Relaxed structures: La2InGe

Films of La2InGe were cut with (010) or (110) faces. Each has the bulk's composition, and bare surfaces. Indices refer to the conventional cell of the ordered crystal (Amm2). The in-plane lattice was held at the bulk's, and all atoms relaxed.

La2InGe (Amm2), relaxed in PBEsol:
{"group": "Amm2", "cell": {"a": 4.26, "b": 4.621, "c": 11.654}, "sites": [["Ge", "2b", 0.5, 0, 0.4434], ["In", "2a", 0, 0, 0.29], ["La", "2a", 0, 0, 0.0019], ["La", "2b", 0.5, 0, 0.7173]]}

The (010) surface of La2InGe (Amm2), 13.9 Å film, relaxed in r2SCAN:
24
Lattice="11.7663 0 0 0 4.3214 0 0 0 24.5467" pbc="T T F"
In 9.553 0 6.391
La 2.493 2.161 6.351
La 5.915 0 6.521
Ge 11.194 2.161 6.876
In 3.341 0 8.619
Ge 5.22 2.161 8.605
La 8.49 2.161 8.673
La 0.061 0 8.98
La 5.832 0 10.994
In 9.191 0 11.126
La 2.506 2.161 11.069
Ge 11.008 2.161 11.269
Ge 5.124 2.161 13.278
In 3.308 0 13.421
La 8.389 2.161 13.477
La 11.715 0 13.553
La 5.944 0 15.566
In 9.224 0 15.927
La 2.607 2.161 15.874
Ge 11.103 2.161 15.942
Ge 5.31 2.161 17.671
La 0.032 0 18.025
In 3.67 0 18.155
La 8.376 2.161 18.196

The (010) surface of La2InGe (Amm2), 13.9 Å film, relaxed in PBEsol:
24
Lattice="11.6544 0 0 0 4.2601 0 0 0 24.5467" pbc="T T F"
In 9.45 0 6.487
La 2.514 2.13 6.484
La 5.877 0 6.639
Ge 11.105 2.13 6.974
In 3.325 0 8.715
Ge 5.164 2.13 8.704
La 8.383 2.13 8.725
La 0.08 0 9.037
La 5.777 0 11.036
In 9.094 0 11.132
La 2.442 2.13 11.096
Ge 10.881 2.13 11.269
Ge 5.054 2.13 13.277
In 3.266 0 13.414
La 11.604 0 13.511
La 8.269 2.13 13.451
La 5.907 0 15.51
In 9.152 0 15.832
La 2.556 2.13 15.822
Ge 10.991 2.13 15.843
Ge 5.277 2.13 17.572
La 0.05 0 17.908
In 3.623 0 18.06
La 8.342 2.13 18.063

The (110) surface of La2InGe (Amm2), 9.4 Å film, relaxed in r2SCAN:
24
Lattice="11.7663 0 0 0 6.4009 0 0 0 20.829" pbc="T T F"
La 8.504 1.302 6.477
In 9.305 4.461 6.585
La 5.953 4.659 6.552
Ge 5.377 1.265 6.652
In 3.431 2.918 7.765
La 2.629 6.138 7.885
Ge 10.992 6.102 8.093
La 11.741 2.944 8.216
Ge 5.116 4.387 9.561
La 5.892 1.234 9.684
In 9.218 1.195 9.72
La 8.413 4.432 9.822
La 2.53 2.666 11.007
La 0.008 5.865 11.145
In 3.334 5.904 11.109
Ge 10.999 2.712 11.268
La 5.858 4.155 12.613
Ge 5.109 0.997 12.736
La 8.512 0.96 12.944
In 9.314 4.181 13.064
In 3.422 2.638 14.244
Ge 11.26 5.834 14.177
La 0.07 2.439 14.277
La 2.62 5.797 14.352

The (110) surface of La2InGe (Amm2), 9.4 Å film, relaxed in PBEsol:
24
Lattice="11.6544 0 0 0 6.2848 0 0 0 20.829" pbc="T T F"
La 8.4 1.239 6.518
La 5.908 4.551 6.624
Ge 5.323 1.231 6.703
In 9.215 4.333 6.664
In 3.399 2.843 7.811
La 2.604 6.018 7.95
Ge 10.899 5.973 8.114
La 11.652 2.877 8.256
Ge 5.065 4.319 9.572
La 5.849 1.215 9.703
In 9.136 1.161 9.701
La 8.296 4.345 9.852
La 2.469 2.625 10.977
La 0.022 5.755 11.126
In 3.309 5.809 11.128
Ge 10.892 2.651 11.257
La 5.824 4.093 12.573
Ge 5.071 0.997 12.715
La 8.431 0.952 12.879
In 9.226 4.127 13.018
Ge 11.151 5.739 14.126
La 0.081 2.419 14.205
In 3.388 2.637 14.165
La 2.573 5.731 14.311
